Relaxed structures: Pm-3m BaSnO3(100) on P4/nmm AcOBr(001)

1 cell of BaSnO3(100) on 1 of AcOBr(001), with [001] along [100]; the film is strained by +4.2% and +4.2% in the plane and −2.0% along its normal. The learned potential PET-MAD placed the film on the substrate, for up to three pairs of terminations. DFT then relaxed up to 6 Å on each side of the interface, with the rest of the substrate held and the rest of the film rigid, and the same atoms of each slab alone.

The interface (6 Ac, 5 Ba, 6 Br, 21 O and 5 Sn atoms), relaxed in r2SCAN+rVV10:
43
Lattice="4.2947 0 0 0 4.2947 0 0 0 56" pbc="T T F"
Br 2.14 0.006 7.442
Ac 0.003 2.153 8.999
O 0.008 0.003 10.227
O 2.153 2.152 10.226
Ac 2.152 0.003 11.47
Br 0 2.147 12.93
Br 2.147 0 14.951
Ac 0 2.147 16.442
O 0 0 17.689
O 2.147 2.147 17.689
Ac 2.147 0 18.936
Br 0 2.147 20.427
Br 2.147 0 22.448
Ac 0.001 2.151 23.94
O 0 0.005 25.183
O 2.148 2.152 25.183
Ac 2.149 0.005 26.435
Br 0.003 2.156 27.85
O 0.021 0.025 30.701
Sn 0.022 2.174 30.728
O 2.168 2.175 30.701
Ba 2.168 0.027 32.642
O 0.021 2.173 32.706
O 0.022 0.027 34.71
Sn 0.022 2.175 34.719
O 2.17 2.175 34.71
Ba 2.17 0.028 36.725
O 0.022 2.176 36.725
O 0.022 0.028 38.745
Sn 0.022 2.176 38.745
O 2.17 2.176 38.745
Ba 2.17 0.028 40.764
O 0.022 2.176 40.764
O 0.022 0.028 42.784
Sn 0.022 2.176 42.784
O 2.17 2.176 42.784
Ba 2.167 0.025 44.758
O 0.022 2.177 44.803
O 0.023 0.027 46.798
Sn 0.023 2.175 46.83
O 2.17 2.173 46.798
Ba 2.171 0.026 48.633
O 0.016 2.174 48.831

The strained slab of Pm-3m BaSnO3(100) alone (5 Ba, 15 O and 5 Sn atoms), relaxed in r2SCAN+rVV10:
25
Lattice="4.2947 0 0 0 4.2947 0 0 0 32" pbc="T T F"
Sn 0.022 2.212 6.945
O 0.022 0.065 6.978
O 2.169 2.212 6.979
Ba 2.169 0.065 8.881
O 0.022 2.213 8.928
O 0.022 0.065 10.941
Sn 0.022 2.213 10.947
O 2.169 2.213 10.941
Ba 2.169 0.066 12.956
O 0.022 2.213 12.956
O 0.022 0.066 14.976
Sn 0.022 2.213 14.976
O 2.169 2.213 14.976
Ba 2.169 0.066 16.995
O 0.022 2.213 16.995
O 0.022 0.066 19.015
Sn 0.022 2.213 19.015
O 2.169 2.213 19.015
Ba 2.166 0.063 20.989
O 0.022 2.214 21.034
O 0.022 0.064 23.029
O 2.169 2.21 23.029
Sn 0.022 2.212 23.061
Ba 2.17 0.064 24.864
O 0.016 2.211 25.062

The interface (6 Ac, 5 Ba, 6 Br, 21 O and 5 Sn atoms), relaxed in r2SCAN+rVV10:
43
Lattice="4.2947 0 0 0 4.2947 0 0 0 56" pbc="T T F"
Br 2.14 0.006 7.326
Ac 0.003 2.153 8.883
O 0.008 0.003 10.111
O 2.153 2.152 10.11
Ac 2.152 0.003 11.354
Br 0 2.147 12.814
Br 2.147 0 14.835
Ac 0 2.147 16.326
O 0 0 17.573
O 2.147 2.147 17.573
Ac 2.147 0 18.82
Br 0 2.147 20.311
Br 2.147 0 22.332
Ac 4.294 2.147 23.809
O 4.293 0.001 25.048
O 2.146 2.148 25.048
Ac 2.146 0 26.292
Br 0 2.148 27.748
O 2.031 4.271 30.792
Ba 4.169 2.122 31.047
O 2.023 2.123 32.85
Sn 2.025 4.27 32.798
O 4.173 4.27 32.85
O 2.025 4.27 34.831
Ba 4.172 2.122 34.873
O 2.023 2.122 36.844
Sn 2.023 4.269 36.844
O 4.17 4.269 36.844
Ba 4.17 2.122 38.864
O 2.023 4.269 38.864
O 2.023 2.122 40.883
Sn 2.023 4.269 40.883
O 4.17 4.269 40.883
Ba 4.17 2.122 42.903
O 2.023 4.269 42.903
O 2.027 2.121 44.913
Sn 2.022 4.267 44.917
O 4.17 4.268 44.915
O 2.021 4.269 46.934
Ba 4.168 2.118 46.994
O 2.027 2.121 48.892
Sn 2.02 4.268 48.923
O 4.169 4.266 48.892

The strained slab of Pm-3m BaSnO3(100) alone (5 Ba, 15 O and 5 Sn atoms), relaxed in r2SCAN+rVV10:
25
Lattice="4.2947 0 0 0 4.2947 0 0 0 32" pbc="T T F"
O 2.035 4.283 6.94
Ba 4.18 2.131 7.145
Sn 2.034 4.281 8.935
O 2.034 2.134 8.975
O 4.182 4.281 8.975
Ba 4.182 2.135 11.006
O 2.035 4.282 10.97
O 2.036 2.135 12.983
Sn 2.036 4.282 12.983
O 4.184 4.282 12.983
Ba 4.184 2.135 15.003
O 2.036 4.282 15.003
O 2.036 2.135 17.023
Sn 2.036 4.282 17.023
O 4.184 4.282 17.023
Ba 4.184 2.135 19.042
O 2.036 4.282 19.042
O 2.04 2.134 21.052
Sn 2.035 4.28 21.056
O 4.183 4.281 21.054
Ba 4.181 2.131 23.133
O 2.035 4.282 23.073
O 2.04 2.134 25.032
O 4.182 4.279 25.032
Sn 2.033 4.281 25.062
